Relaxed structures: Cmc21 HfGeTe4(010) on F-43m GaAs(110)

1 cell of HfGeTe4(010) on 2 of GaAs(110), with [100] along [1-10]; the film is strained by +2.4% and +0.4% in the plane and −1.0% along its normal. The learned potential PET-MAD placed the film on the substrate, for up to three pairs of terminations. DFT then relaxed up to 6 Å on each side of the interface, with the rest of the substrate held and the rest of the film rigid, and the same atoms of each slab alone.

The interface (24 As, 24 Ga, 6 Ge, 6 Hf and 24 Te atoms), relaxed in r2SCAN+rVV10:
84
Lattice="3.9949 0 0 0 11.2994 0 0 0 61.44" pbc="T T F"
As 3.987 1.229 6.856
As 3.987 6.878 6.856
Ga 1.99 2.421 7.525
Ga 1.99 8.071 7.525
Ga 3.994 0.015 9.01
Ga 3.994 5.665 9.01
As 1.995 4.246 9.11
As 1.995 9.896 9.11
As 3.994 1.387 11.075
Ga 1.997 2.811 11.107
As 3.994 7.037 11.075
Ga 1.997 8.46 11.107
Ga 0 0 13.089
As 1.998 4.237 13.089
Ga 0 5.65 13.089
As 1.998 9.887 13.089
As 0 1.412 15.086
Ga 1.998 2.825 15.086
As 0 7.062 15.086
Ga 1.998 8.475 15.086
Ga 0 0 17.084
As 1.998 4.237 17.084
Ga 0 5.65 17.084
As 1.998 9.887 17.084
As 0 1.412 19.081
Ga 1.998 2.825 19.081
As 0 7.062 19.081
Ga 1.998 8.475 19.081
Ga 0 0 21.079
As 1.998 4.237 21.079
Ga 0 5.65 21.079
As 1.998 9.887 21.079
As 0 1.412 23.076
Ga 1.998 2.825 23.076
As 0 7.062 23.076
Ga 1.998 8.475 23.076
As 1.998 4.219 25.093
Ga 0 5.636 25.058
As 1.998 9.876 25.086
Ga 0 11.295 25.057
As 0 1.453 27.047
As 0 7.054 27.057
Ga 1.997 8.471 27.112
Ga 1.998 2.886 27.176
Ga 3.994 10.929 28.609
Ga 3.994 5.355 28.8
As 1.997 4.06 29.319
As 1.996 9.721 29.256
Te 0.004 7.195 31.207
Te 3.994 4.848 32.652
Te 1.997 9.945 32.897
Hf 1.999 6.901 33.44
Te 1.997 2.133 34.537
Ge 3.994 10.392 34.638
Ge 1.998 4.746 35.337
Te 0.001 7.777 35.419
Hf 3.994 1.252 36.525
Te 0.001 4.307 37.081
Te 1.993 10.476 37.371
Te 1.999 1.578 38.688
Te 1.994 7.226 39.309
Te 1.997 4.824 40.625
Te 3.993 9.964 40.921
Hf 3.993 6.92 41.465
Te 3.994 2.138 42.562
Ge 1.994 10.381 42.668
Ge 0 4.729 43.347
Te 1.997 7.788 43.453
Hf 1.998 1.268 44.548
Te 1.998 4.307 45.094
Te 3.99 10.476 45.385
Te 0.002 1.578 46.702
Te 3.992 7.226 47.323
Te 0 4.824 48.639
Te 1.995 9.964 48.935
Hf 1.996 6.92 49.479
Te 2 2.145 50.528
Ge 3.991 10.384 50.674
Ge 2 4.743 51.339
Te 0 7.797 51.47
Hf 0.003 1.257 52.516
Te 0.002 4.322 53.086
Te 1.999 10.499 53.422
Te 2.004 1.655 54.634

The strained slab of Cmc21 HfGeTe4(010) alone (6 Ge, 6 Hf and 24 Te atoms), relaxed in r2SCAN+rVV10:
36
Lattice="3.9949 0 0 0 11.2994 0 0 0 38.4" pbc="T T F"
Te 3.993 7.291 7.54
Te 3.993 4.85 8.763
Te 1.994 9.942 9.092
Hf 1.995 6.9 9.669
Te 1.994 2.13 10.736
Ge 3.991 10.393 10.836
Ge 1.995 4.736 11.53
Te 3.993 7.791 11.652
Hf 3.991 1.252 12.721
Te 3.993 4.302 13.272
Te 1.99 10.471 13.563
Te 1.996 1.573 14.88
Te 1.991 7.222 15.501
Te 1.994 4.819 16.817
Te 3.99 9.959 17.113
Hf 3.99 6.915 17.657
Te 3.991 2.133 18.754
Ge 1.991 10.376 18.859
Ge 3.992 4.724 19.539
Te 1.994 7.784 19.645
Hf 1.995 1.263 20.74
Te 1.995 4.302 21.286
Te 3.988 10.471 21.577
Te 3.994 1.573 22.894
Te 3.989 7.222 23.515
Te 3.992 4.819 24.831
Te 1.992 9.959 25.127
Hf 1.993 6.915 25.671
Te 1.997 2.14 26.72
Ge 3.988 10.38 26.866
Ge 1.997 4.739 27.531
Te 3.992 7.792 27.662
Hf 0 1.253 28.708
Te 3.994 4.318 29.278
Te 1.996 10.495 29.613
Te 2.001 1.651 30.825
